Relaxed structures from a DFT study of an adlayer of SiH3 on Ru(10-15)

They can include metastable forms and reference structures, such as a clean host or a free molecule. Learned potentials proposed many of the starting structures, and made any amorphous part.

A slab (H12Ru80Si4), relaxed in rev-vdW-DF2 with the first 40 atoms held:
96
Lattice="12.5651 0 0 -1.1695 10.7792 0 0 0 22.5" pbc="T T F"
Ru 6.883 0.747 6
Ru 6.591 3.442 6
Ru 6.299 6.136 6
Ru 6.006 8.831 6
Ru 0.308 0.034 6.134
Ru 0.016 2.728 6.134
Ru -0.276 5.423 6.134
Ru -0.569 8.118 6.134
Ru 4.544 1.856 6.804
Ru 4.252 4.551 6.804
Ru 3.96 7.246 6.804
Ru 3.667 9.941 6.804
Ru 10.535 1.143 6.937
Ru 10.242 3.838 6.937
Ru 9.95 6.533 6.937
Ru 9.657 9.227 6.937
Ru 2.498 0.271 7.607
Ru 2.205 2.966 7.607
Ru 1.913 5.661 7.607
Ru 1.621 8.355 7.607
Ru 8.196 2.252 7.741
Ru 7.903 4.947 7.741
Ru 7.611 7.642 7.741
Ru 7.318 10.337 7.741
Ru 0.159 1.381 8.411
Ru -0.134 4.075 8.411
Ru -0.426 6.77 8.411
Ru -0.718 9.465 8.411
Ru 6.149 0.667 8.544
Ru 5.857 3.362 8.544
Ru 5.564 6.057 8.544
Ru 5.272 8.752 8.544
Ru 10.385 2.49 9.214
Ru 10.092 5.185 9.214
Ru 9.8 7.88 9.214
Ru 9.508 10.574 9.214
Ru 3.81 1.777 9.348
Ru 3.518 4.471 9.348
Ru 3.225 7.166 9.348
Ru 2.933 9.861 9.348
Ru 8.326 0.9 10.02
Ru 8.042 3.601 9.986
Ru 7.743 6.293 10.024
Ru 7.47 8.991 9.988
Ru 1.747 0.185 10.108
Ru 1.465 2.896 10.137
Ru 1.153 5.571 10.132
Ru 0.89 8.273 10.128
Ru 5.99 2.021 10.792
Ru 5.698 4.704 10.794
Ru 5.41 7.408 10.774
Ru 5.119 10.097 10.774
Ru 11.972 1.273 10.909
Ru 11.678 3.994 10.913
Ru 11.392 6.71 10.915
Ru 11.099 9.389 10.946
Ru 3.33 5.807 11.55
Ru 3.92 0.438 11.55
Ru 3.62 3.12 11.641
Ru 3.033 8.507 11.612
Ru 9.583 2.411 11.737
Ru 9.301 5.089 11.746
Ru 9.042 7.774 11.77
Ru 8.759 10.523 11.762
Ru 1.553 1.53 12.412
Ru 0.994 6.945 12.412
Ru 0.725 9.633 12.411
Ru 7.51 0.846 12.491
Ru 7.315 3.525 12.462
Ru 1.288 4.247 12.472
Ru 6.931 6.175 12.496
Ru 6.684 8.907 12.53
H 8.45 9.092 13.032
Ru 11.692 2.53 13.123
Ru 11.417 5.414 13.13
Ru 11.266 8.059 13.094
Ru 10.978 10.709 13.108
Ru 5.262 1.951 13.275
Ru 4.967 4.601 13.276
Ru 4.615 7.276 13.301
Ru 4.318 10.05 13.3
H 0.538 8.262 13.684
Si 3.278 0.49 13.938
Si 2.763 5.628 13.94
H 1.921 1.757 14.03
H 5.033 3.264 14.481
Si 0.19 4.055 14.581
Si 5.815 8.806 14.71
H 11.859 2.5 14.825
H 11.651 5.405 14.847
H 4.895 7.325 14.996
H 4.615 10.065 14.994
H 2.995 0.324 15.404
H 2.43 5.741 15.405
H 0.707 4.048 15.98
H 6.388 8.865 16.086

A slab (H12Ru80Si4), relaxed in rev-vdW-DF2 with the first 40 atoms held:
96
Lattice="12.5651 0 0 -1.1695 10.7792 0 0 0 22.5" pbc="T T F"
Ru 6.883 0.747 6
Ru 6.591 3.442 6
Ru 6.299 6.136 6
Ru 6.006 8.831 6
Ru 0.308 0.034 6.134
Ru 0.016 2.728 6.134
Ru -0.276 5.423 6.134
Ru -0.569 8.118 6.134
Ru 4.544 1.856 6.804
Ru 4.252 4.551 6.804
Ru 3.96 7.246 6.804
Ru 3.667 9.941 6.804
Ru 10.535 1.143 6.937
Ru 10.242 3.838 6.937
Ru 9.95 6.533 6.937
Ru 9.657 9.227 6.937
Ru 2.498 0.271 7.607
Ru 2.205 2.966 7.607
Ru 1.913 5.661 7.607
Ru 1.621 8.355 7.607
Ru 8.196 2.252 7.741
Ru 7.903 4.947 7.741
Ru 7.611 7.642 7.741
Ru 7.318 10.337 7.741
Ru 0.159 1.381 8.411
Ru -0.134 4.075 8.411
Ru -0.426 6.77 8.411
Ru -0.718 9.465 8.411
Ru 6.149 0.667 8.544
Ru 5.857 3.362 8.544
Ru 5.564 6.057 8.544
Ru 5.272 8.752 8.544
Ru 10.385 2.49 9.214
Ru 10.092 5.185 9.214
Ru 9.8 7.88 9.214
Ru 9.508 10.574 9.214
Ru 3.81 1.777 9.348
Ru 3.518 4.471 9.348
Ru 3.225 7.166 9.348
Ru 2.933 9.861 9.348
Ru 8.337 0.905 10.012
Ru 8.047 3.601 9.992
Ru 7.752 6.294 10.012
Ru 7.463 8.991 9.992
Ru 1.746 0.18 10.126
Ru 1.47 2.898 10.137
Ru 1.161 5.57 10.127
Ru 0.885 8.288 10.138
Ru 5.992 2.026 10.792
Ru 5.703 4.702 10.791
Ru 5.407 7.415 10.792
Ru 5.119 10.092 10.791
Ru 11.978 1.295 10.909
Ru 11.682 3.999 10.929
Ru 11.394 6.685 10.909
Ru 11.097 9.389 10.929
Ru 3.939 0.433 11.563
Ru 3.625 3.122 11.628
Ru 3.355 5.822 11.563
Ru 3.041 8.511 11.628
Ru 9.606 2.41 11.736
Ru 9.324 5.102 11.735
Ru 9.021 7.799 11.737
Ru 8.739 10.491 11.736
Ru 1.565 1.56 12.393
Ru 0.98 6.95 12.393
Ru 7.526 0.818 12.487
Ru 7.293 3.523 12.462
Ru 1.307 4.24 12.475
Ru 6.942 6.207 12.487
Ru 6.709 8.914 12.462
Ru 0.723 9.63 12.475
Ru 11.732 2.572 13.127
Ru 11.448 5.387 13.143
Ru 11.147 7.962 13.126
Ru 10.864 10.776 13.143
Ru 5.308 1.899 13.272
Ru 5.003 4.658 13.266
Ru 4.723 7.289 13.272
Ru 4.418 10.048 13.266
Si 3.276 0.406 13.91
Si 2.691 5.797 13.91
H 2.012 1.751 14.006
H 1.427 7.142 14.006
H 5.003 3.259 14.406
H 4.419 8.649 14.408
Si 0.246 4.047 14.613
Si -0.336 9.436 14.611
H 11.82 2.589 14.843
H 11.236 7.978 14.841
H 11.696 5.345 14.871
H 11.115 10.736 14.871
H 3.12 0.363 15.407
H 2.538 5.755 15.408
H 0.784 4.026 16.004
H 0.197 9.413 16.005

A slab (H12Ru80Si4), relaxed in rev-vdW-DF2 with the first 40 atoms held:
96
Lattice="12.5651 0 0 -1.1695 10.7792 0 0 0 22.5" pbc="T T F"
Ru 6.883 0.747 6
Ru 6.591 3.442 6
Ru 6.299 6.136 6
Ru 6.006 8.831 6
Ru 0.308 0.034 6.134
Ru 0.016 2.728 6.134
Ru -0.276 5.423 6.134
Ru -0.569 8.118 6.134
Ru 4.544 1.856 6.804
Ru 4.252 4.551 6.804
Ru 3.96 7.246 6.804
Ru 3.667 9.941 6.804
Ru 10.535 1.143 6.937
Ru 10.242 3.838 6.937
Ru 9.95 6.533 6.937
Ru 9.657 9.227 6.937
Ru 2.498 0.271 7.607
Ru 2.205 2.966 7.607
Ru 1.913 5.661 7.607
Ru 1.621 8.355 7.607
Ru 8.196 2.252 7.741
Ru 7.903 4.947 7.741
Ru 7.611 7.642 7.741
Ru 7.318 10.337 7.741
Ru 0.159 1.381 8.411
Ru -0.134 4.075 8.411
Ru -0.426 6.77 8.411
Ru -0.718 9.465 8.411
Ru 6.149 0.667 8.544
Ru 5.857 3.362 8.544
Ru 5.564 6.057 8.544
Ru 5.272 8.752 8.544
Ru 10.385 2.49 9.214
Ru 10.092 5.185 9.214
Ru 9.8 7.88 9.214
Ru 9.508 10.574 9.214
Ru 3.81 1.777 9.348
Ru 3.518 4.471 9.348
Ru 3.225 7.166 9.348
Ru 2.933 9.861 9.348
Ru 8.346 0.911 9.99
Ru 8.032 3.582 10.016
Ru 7.757 6.305 9.997
Ru 7.447 8.984 10.027
Ru 1.768 0.191 10.123
Ru 1.454 2.884 10.12
Ru 1.174 5.583 10.126
Ru 0.867 8.274 10.12
Ru 5.985 2.007 10.785
Ru 5.688 4.71 10.801
Ru 5.397 7.408 10.787
Ru 5.118 10.092 10.783
Ru 11.975 1.299 10.923
Ru 11.677 4 10.932
Ru 11.382 6.677 10.936
Ru 11.102 9.384 10.916
Ru 3.62 3.135 11.542
Ru 3.036 8.494 11.547
Ru 3.902 0.421 11.613
Ru 3.333 5.809 11.617
Ru 9.328 5.098 11.702
Ru 9.636 2.389 11.758
Ru 9.028 7.818 11.764
Ru 8.734 10.488 11.759
Ru 1.582 1.558 12.423
Ru 1.273 4.206 12.417
Ru 0.973 6.943 12.416
Ru 0.702 9.596 12.426
Ru 7.615 0.803 12.523
Ru 7.006 6.252 12.546
Ru 6.641 8.878 12.49
Ru 7.213 3.514 12.567
Ru 11.829 2.638 13.082
Ru 11.519 5.335 13.11
Ru 11.234 8.049 13.079
Ru 10.943 10.725 13.068
Ru 5.135 1.947 13.332
Ru 4.88 4.651 13.294
Ru 4.63 7.294 13.271
Ru 4.305 9.954 13.325
H 1.388 0.151 13.666
H 0.759 5.538 13.671
Si 8.639 5.032 13.929
Si 2.411 8.439 13.948
H 8.443 0.854 13.977
Si 3 3.083 13.963
H 7.635 3.601 14.228
H 7.482 6.368 14.187
H 4.583 5.958 14.489
Si 6.643 0.722 14.69
H 5.401 2.025 15.003
H 4.611 9.927 14.993
H 2.611 3.139 15.415
H 9.036 5.065 15.371
H 2.068 8.267 15.403
H 7.199 0.804 16.067

A slab (H18Ru80Si6), relaxed in rev-vdW-DF2 with the first 40 atoms held:
104
Lattice="12.5651 0 0 -1.1695 10.7792 0 0 0 22.5" pbc="T T F"
Ru 6.883 0.747 6
Ru 6.591 3.442 6
Ru 6.299 6.136 6
Ru 6.006 8.831 6
Ru 0.308 0.034 6.134
Ru 0.016 2.728 6.134
Ru -0.276 5.423 6.134
Ru -0.569 8.118 6.134
Ru 4.544 1.856 6.804
Ru 4.252 4.551 6.804
Ru 3.96 7.246 6.804
Ru 3.667 9.941 6.804
Ru 10.535 1.143 6.937
Ru 10.242 3.838 6.937
Ru 9.95 6.533 6.937
Ru 9.657 9.227 6.937
Ru 2.498 0.271 7.607
Ru 2.205 2.966 7.607
Ru 1.913 5.661 7.607
Ru 1.621 8.355 7.607
Ru 8.196 2.252 7.741
Ru 7.903 4.947 7.741
Ru 7.611 7.642 7.741
Ru 7.318 10.337 7.741
Ru 0.159 1.381 8.411
Ru -0.134 4.075 8.411
Ru -0.426 6.77 8.411
Ru -0.718 9.465 8.411
Ru 6.149 0.667 8.544
Ru 5.857 3.362 8.544
Ru 5.564 6.057 8.544
Ru 5.272 8.752 8.544
Ru 10.385 2.49 9.214
Ru 10.092 5.185 9.214
Ru 9.8 7.88 9.214
Ru 9.508 10.574 9.214
Ru 3.81 1.777 9.348
Ru 3.518 4.471 9.348
Ru 3.225 7.166 9.348
Ru 2.933 9.861 9.348
Ru 8.316 0.918 10
Ru 8.041 3.597 9.973
Ru 7.739 6.297 10.018
Ru 7.449 8.98 9.975
Ru 1.743 0.177 10.126
Ru 1.472 2.899 10.138
Ru 1.161 5.57 10.123
Ru 0.883 8.29 10.136
Ru 5.992 2.026 10.786
Ru 5.706 4.709 10.783
Ru 5.399 7.403 10.789
Ru 5.108 10.097 10.805
Ru 11.982 1.286 10.931
Ru 11.69 3.996 10.936
Ru 11.394 6.677 10.906
Ru 11.093 9.396 10.934
Ru 3.917 0.415 11.561
Ru 3.608 3.116 11.626
Ru 3.33 5.835 11.561
Ru 3.04 8.513 11.633
Ru 8.728 10.493 11.644
Ru 9.618 2.411 11.737
Ru 9.331 5.125 11.735
Ru 9.012 7.785 11.731
Ru 1.56 1.56 12.412
Ru 0.966 6.946 12.39
Ru 7.266 3.543 12.533
Ru 1.309 4.234 12.489
Ru 6.931 6.225 12.489
Ru 6.73 8.889 12.546
Ru 0.693 9.623 12.486
Ru 7.542 0.81 12.56
H 9.026 3.735 13.032
Ru 11.11 7.94 13.133
Ru 11.756 2.581 13.154
Ru 11.484 5.39 13.16
Ru 10.783 10.756 13.195
Ru 5.198 1.893 13.312
Ru 4.902 4.664 13.307
Ru 4.664 7.334 13.279
Ru 4.328 9.987 13.293
Si 3.25 0.387 13.941
Si 2.678 5.818 13.941
Si 8.15 10.423 13.94
H 1.943 1.749 14.034
H 1.386 7.168 13.996
H 8.008 0.837 14.2
H 7.223 8.86 14.168
H 4.281 8.627 14.474
Si 0.264 4.048 14.634
Si -0.362 9.426 14.604
Si 6.407 3.43 14.714
H 11.232 7.931 14.839
H 11.755 2.616 14.863
H 11.71 5.351 14.89
H 11.057 10.731 14.896
H 5.533 1.921 14.997
H 5.208 4.689 15.001
H 3.049 0.312 15.431
H 2.458 5.839 15.43
H 8.326 10.422 15.426
H 0.789 4.01 16.03
H 0.157 9.396 16.003
H 6.992 3.481 16.086

A slab (H18Ru80Si6), relaxed in rev-vdW-DF2 with the first 40 atoms held:
104
Lattice="12.5651 0 0 -1.1695 10.7792 0 0 0 22.5" pbc="T T F"
Ru 6.883 0.747 6
Ru 6.591 3.442 6
Ru 6.299 6.136 6
Ru 6.006 8.831 6
Ru 0.308 0.034 6.134
Ru 0.016 2.728 6.134
Ru -0.276 5.423 6.134
Ru -0.569 8.118 6.134
Ru 4.544 1.856 6.804
Ru 4.252 4.551 6.804
Ru 3.96 7.246 6.804
Ru 3.667 9.941 6.804
Ru 10.535 1.143 6.937
Ru 10.242 3.838 6.937
Ru 9.95 6.533 6.937
Ru 9.657 9.227 6.937
Ru 2.498 0.271 7.607
Ru 2.205 2.966 7.607
Ru 1.913 5.661 7.607
Ru 1.621 8.355 7.607
Ru 8.196 2.252 7.741
Ru 7.903 4.947 7.741
Ru 7.611 7.642 7.741
Ru 7.318 10.337 7.741
Ru 0.159 1.381 8.411
Ru -0.134 4.075 8.411
Ru -0.426 6.77 8.411
Ru -0.718 9.465 8.411
Ru 6.149 0.667 8.544
Ru 5.857 3.362 8.544
Ru 5.564 6.057 8.544
Ru 5.272 8.752 8.544
Ru 10.385 2.49 9.214
Ru 10.092 5.185 9.214
Ru 9.8 7.88 9.214
Ru 9.508 10.574 9.214
Ru 3.81 1.777 9.348
Ru 3.518 4.471 9.348
Ru 3.225 7.166 9.348
Ru 2.933 9.861 9.348
Ru 8.326 0.904 10.018
Ru 8.049 3.603 9.979
Ru 7.742 6.293 10.018
Ru 7.464 8.993 9.979
Ru 1.746 0.18 10.121
Ru 1.471 2.899 10.134
Ru 1.161 5.57 10.121
Ru 0.886 8.289 10.134
Ru 5.983 2.01 10.777
Ru 5.703 4.717 10.784
Ru 5.398 7.4 10.777
Ru 5.118 10.107 10.784
Ru 11.987 1.292 10.899
Ru 11.688 4 10.922
Ru 11.402 6.682 10.899
Ru 11.104 9.39 10.923
Ru 3.904 0.429 11.559
Ru 3.621 3.101 11.63
Ru 3.319 5.818 11.559
Ru 3.036 8.491 11.63
Ru 9.601 2.404 11.726
Ru 9.334 5.109 11.725
Ru 9.016 7.794 11.725
Ru 8.749 10.499 11.725
Ru 1.56 1.553 12.401
Ru 0.976 6.942 12.402
Ru 7.545 0.832 12.478
Ru 7.327 3.552 12.519
Ru 1.288 4.236 12.468
Ru 6.96 6.221 12.477
Ru 6.742 8.942 12.519
Ru 0.703 9.626 12.468
Ru 11.707 2.563 13.117
Ru 11.442 5.378 13.141
Ru 11.122 7.952 13.116
Ru 10.858 10.768 13.142
Ru 5.257 1.942 13.333
Ru 4.94 4.664 13.285
Ru 4.673 7.332 13.333
Ru 4.356 10.054 13.285
Si 3.299 0.512 13.954
H 1.902 1.721 14.038
Si 2.715 5.901 13.953
H 1.319 7.112 14.037
H 8.015 3.885 14.055
H 7.43 9.276 14.055
Si 0.231 4.026 14.602
Si -0.354 9.413 14.602
H 4.278 1.989 14.682
Si 6.422 3.39 14.734
H 3.691 7.383 14.678
Si 5.838 8.779 14.734
H 11.78 2.585 14.836
H 11.195 7.974 14.836
H 5.497 4.88 14.905
H 11.662 5.317 14.873
H 4.912 10.268 14.906
H 11.076 10.705 14.874
H 3.019 0.263 15.408
H 2.438 5.654 15.409
H 0.767 4 15.996
H 0.182 9.384 15.995
H 6.911 3.42 16.144
H 6.327 8.809 16.144

A slab (H18Ru80Si6), relaxed in rev-vdW-DF2 with the first 40 atoms held:
104
Lattice="12.5651 0 0 -1.1695 10.7792 0 0 0 22.5" pbc="T T F"
Ru 6.883 0.747 6
Ru 6.591 3.442 6
Ru 6.299 6.136 6
Ru 6.006 8.831 6
Ru 0.308 0.034 6.134
Ru 0.016 2.728 6.134
Ru -0.276 5.423 6.134
Ru -0.569 8.118 6.134
Ru 4.544 1.856 6.804
Ru 4.252 4.551 6.804
Ru 3.96 7.246 6.804
Ru 3.667 9.941 6.804
Ru 10.535 1.143 6.937
Ru 10.242 3.838 6.937
Ru 9.95 6.533 6.937
Ru 9.657 9.227 6.937
Ru 2.498 0.271 7.607
Ru 2.205 2.966 7.607
Ru 1.913 5.661 7.607
Ru 1.621 8.355 7.607
Ru 8.196 2.252 7.741
Ru 7.903 4.947 7.741
Ru 7.611 7.642 7.741
Ru 7.318 10.337 7.741
Ru 0.159 1.381 8.411
Ru -0.134 4.075 8.411
Ru -0.426 6.77 8.411
Ru -0.718 9.465 8.411
Ru 6.149 0.667 8.544
Ru 5.857 3.362 8.544
Ru 5.564 6.057 8.544
Ru 5.272 8.752 8.544
Ru 10.385 2.49 9.214
Ru 10.092 5.185 9.214
Ru 9.8 7.88 9.214
Ru 9.508 10.574 9.214
Ru 3.81 1.777 9.348
Ru 3.518 4.471 9.348
Ru 3.225 7.166 9.348
Ru 2.933 9.861 9.348
Ru 8.326 0.897 10.018
Ru 8.039 3.605 9.973
Ru 7.732 6.276 9.999
Ru 7.447 9.001 9.975
Ru 1.745 0.18 10.124
Ru 1.472 2.901 10.138
Ru 1.16 5.573 10.124
Ru 0.882 8.292 10.141
Ru 5.999 2.017 10.785
Ru 5.699 4.701 10.783
Ru 5.395 7.408 10.802
Ru 5.108 10.102 10.786
Ru 11.981 1.302 10.908
Ru 11.692 4.002 10.937
Ru 11.385 6.693 10.928
Ru 11.095 9.378 10.934
Ru 3.915 0.412 11.566
Ru 3.61 3.111 11.624
Ru 3.334 5.834 11.555
Ru 9.006 7.794 11.638
Ru 3.043 8.499 11.634
Ru 9.615 2.389 11.735
Ru 9.336 5.103 11.738
Ru 8.73 10.503 11.737
Ru 1.555 1.56 12.397
Ru 0.957 6.946 12.406
Ru 7.529 0.797 12.486
Ru 7.267 3.502 12.533
Ru 1.321 4.249 12.492
Ru 6.728 8.946 12.549
Ru 0.701 9.628 12.48
Ru 6.948 6.213 12.561
H 9.027 3.69 13.032
Ru 12.008 0.002 13.148
Ru 11.768 2.576 13.14
Ru 11.478 5.38 13.171
Ru 11.055 7.955 13.181
Ru 5.226 1.862 13.313
Ru 4.879 4.631 13.306
Ru 4.627 7.331 13.305
Ru 4.37 9.987 13.271
Si 3.246 0.405 13.936
Si 8.421 7.732 13.939
H 1.98 1.751 14.018
Si 2.688 5.871 13.954
H 1.334 7.167 14.02
H 7.413 6.265 14.199
H 7.195 9.094 14.167
H 4.275 8.632 14.479
Si 0.268 4.036 14.632
Si -0.342 9.427 14.6
Si 6.406 3.409 14.714
H 11.8 2.586 14.854
H 11.677 5.316 14.899
H 11.242 7.939 14.866
H 11.118 10.758 14.865
H 5.533 1.898 15.004
H 5.206 4.662 14.997
H 3.059 0.312 15.426
H 2.451 5.837 15.441
H 8.583 7.773 15.425
H 0.798 4.005 16.027
H 0.176 9.412 16
H 6.99 3.494 16.084

A slab (H18Ru80Si6), relaxed in rev-vdW-DF2 with the first 40 atoms held:
104
Lattice="12.5651 0 0 -1.1695 10.7792 0 0 0 22.5" pbc="T T F"
Ru 6.883 0.747 6
Ru 6.591 3.442 6
Ru 6.299 6.136 6
Ru 6.006 8.831 6
Ru 0.308 0.034 6.134
Ru 0.016 2.728 6.134
Ru -0.276 5.423 6.134
Ru -0.569 8.118 6.134
Ru 4.544 1.856 6.804
Ru 4.252 4.551 6.804
Ru 3.96 7.246 6.804
Ru 3.667 9.941 6.804
Ru 10.535 1.143 6.937
Ru 10.242 3.838 6.937
Ru 9.95 6.533 6.937
Ru 9.657 9.227 6.937
Ru 2.498 0.271 7.607
Ru 2.205 2.966 7.607
Ru 1.913 5.661 7.607
Ru 1.621 8.355 7.607
Ru 8.196 2.252 7.741
Ru 7.903 4.947 7.741
Ru 7.611 7.642 7.741
Ru 7.318 10.337 7.741
Ru 0.159 1.381 8.411
Ru -0.134 4.075 8.411
Ru -0.426 6.77 8.411
Ru -0.718 9.465 8.411
Ru 6.149 0.667 8.544
Ru 5.857 3.362 8.544
Ru 5.564 6.057 8.544
Ru 5.272 8.752 8.544
Ru 10.385 2.49 9.214
Ru 10.092 5.185 9.214
Ru 9.8 7.88 9.214
Ru 9.508 10.574 9.214
Ru 3.81 1.777 9.348
Ru 3.518 4.471 9.348
Ru 3.225 7.166 9.348
Ru 2.933 9.861 9.348
Ru 8.329 0.905 10.014
Ru 8.048 3.601 9.975
Ru 7.743 6.293 10.016
Ru 7.467 8.991 9.985
Ru 1.744 0.184 10.119
Ru 1.471 2.9 10.137
Ru 1.163 5.569 10.125
Ru 0.888 8.289 10.136
Ru 5.983 2.01 10.778
Ru 5.703 4.718 10.782
Ru 5.394 7.396 10.785
Ru 5.115 10.109 10.787
Ru 11.984 1.291 10.894
Ru 11.687 4 10.913
Ru 11.389 6.687 10.881
Ru 11.093 9.372 10.932
Ru 3.904 0.432 11.566
Ru 3.62 3.104 11.63
Ru 3.319 5.821 11.561
Ru 3.075 8.502 11.616
Ru 9.599 2.405 11.725
Ru 9.338 5.104 11.72
Ru 9.016 7.785 11.736
Ru 8.738 10.502 11.727
Ru 1.555 1.562 12.399
Ru 0.967 6.91 12.446
Ru 7.553 0.83 12.475
Ru 7.331 3.551 12.515
Ru 1.277 4.238 12.47
Ru 6.961 6.221 12.477
Ru 6.736 8.94 12.524
Ru 0.668 9.664 12.499
Ru 11.704 2.572 13.112
Ru 11.429 5.412 13.139
Ru 11.142 7.988 13.111
H 1.879 8.452 13.051
Ru 10.845 10.772 13.138
Ru 5.262 1.946 13.336
Ru 4.944 4.664 13.291
Ru 4.682 7.328 13.329
Ru 4.38 10.074 13.293
Si 3.278 0.566 13.957
H 1.9 1.762 14.037
H 8.029 3.879 14.046
Si 2.749 5.795 13.967
H 1.124 6.888 14.098
H 7.42 9.26 14.064
Si 0.187 4.047 14.603
H 3.588 7.349 14.604
Si -0.419 9.434 14.643
H 4.267 2.025 14.674
Si 6.434 3.393 14.733
Si 5.834 8.775 14.746
H 11.726 2.613 14.831
H 12.314 0.065 14.852
H 5.484 4.866 14.918
H 11.619 5.37 14.867
H 4.947 10.287 14.912
H 3.018 0.284 15.409
H 2.451 5.603 15.428
H 0.708 4.031 16.003
H 0.112 9.44 16.045
H 6.929 3.429 16.141
H 6.331 8.806 16.154

A slab (H18Ru80Si6), relaxed in rev-vdW-DF2 with the first 40 atoms held:
104
Lattice="12.5651 0 0 -1.1695 10.7792 0 0 0 22.5" pbc="T T F"
Ru 6.883 0.747 6
Ru 6.591 3.442 6
Ru 6.299 6.136 6
Ru 6.006 8.831 6
Ru 0.308 0.034 6.134
Ru 0.016 2.728 6.134
Ru -0.276 5.423 6.134
Ru -0.569 8.118 6.134
Ru 4.544 1.856 6.804
Ru 4.252 4.551 6.804
Ru 3.96 7.246 6.804
Ru 3.667 9.941 6.804
Ru 10.535 1.143 6.937
Ru 10.242 3.838 6.937
Ru 9.95 6.533 6.937
Ru 9.657 9.227 6.937
Ru 2.498 0.271 7.607
Ru 2.205 2.966 7.607
Ru 1.913 5.661 7.607
Ru 1.621 8.355 7.607
Ru 8.196 2.252 7.741
Ru 7.903 4.947 7.741
Ru 7.611 7.642 7.741
Ru 7.318 10.337 7.741
Ru 0.159 1.381 8.411
Ru -0.134 4.075 8.411
Ru -0.426 6.77 8.411
Ru -0.718 9.465 8.411
Ru 6.149 0.667 8.544
Ru 5.857 3.362 8.544
Ru 5.564 6.057 8.544
Ru 5.272 8.752 8.544
Ru 10.385 2.49 9.214
Ru 10.092 5.185 9.214
Ru 9.8 7.88 9.214
Ru 9.508 10.574 9.214
Ru 3.81 1.777 9.348
Ru 3.518 4.471 9.348
Ru 3.225 7.166 9.348
Ru 2.933 9.861 9.348
Ru 8.305 0.921 9.997
Ru 8.044 3.6 9.991
Ru 7.746 6.296 10.026
Ru 7.446 8.974 9.983
Ru 1.742 0.18 10.129
Ru 1.465 2.893 10.13
Ru 1.17 5.568 10.128
Ru 0.885 8.288 10.137
Ru 5.979 2.023 10.78
Ru 5.7 4.708 10.803
Ru 5.4 7.407 10.817
Ru 5.119 10.094 10.779
Ru 11.991 1.27 10.924
Ru 11.679 3.995 10.92
Ru 11.4 6.683 10.903
Ru 11.101 9.393 10.942
Ru 3.918 0.438 11.549
Ru 3.612 3.13 11.64
Ru 3.351 5.817 11.58
Ru 3.035 8.517 11.618
Ru 8.733 10.504 11.614
Ru 9.6 2.423 11.733
Ru 9.319 5.098 11.732
Ru 9.044 7.79 11.72
Ru 1.556 1.559 12.41
Ru 0.967 6.934 12.394
Ru 7.313 3.55 12.489
Ru 1.263 4.218 12.458
Ru 6.969 6.147 12.488
Ru 6.759 8.918 12.541
Ru 0.725 9.627 12.489
Ru 7.581 0.788 12.561
Ru 11.703 2.565 13.132
Ru 11.431 5.374 13.142
Ru 11.15 7.944 13.138
Ru 10.777 10.74 13.208
Ru 5.283 1.923 13.296
Ru 4.983 4.616 13.278
Ru 4.366 10.053 13.259
Ru 4.709 7.32 13.38
H 7.134 2.113 13.778
Si 3.303 0.495 13.93
Si 2.708 5.796 13.921
Si 8.28 10.546 13.934
H 1.909 1.775 14.028
H 1.285 7.024 14.039
H 7.618 8.895 14.044
H 3.357 7.435 14.329
H 4.753 3.216 14.404
Si 0.23 4.032 14.608
Si -0.331 9.455 14.606
H 11.778 2.594 14.846
H 11.293 7.953 14.849
H 11.68 5.335 14.87
H 5.42 7.204 14.929
H 11 10.709 14.905
Si 4.983 8.909 15.263
H 9.278 0.005 15.402
H 3.086 0.441 15.419
H 2.506 5.585 15.395
H 0.77 4.01 15.999
H 6.253 9.14 16.021
H 0.185 9.458 16.007
H 3.92 8.762 16.317
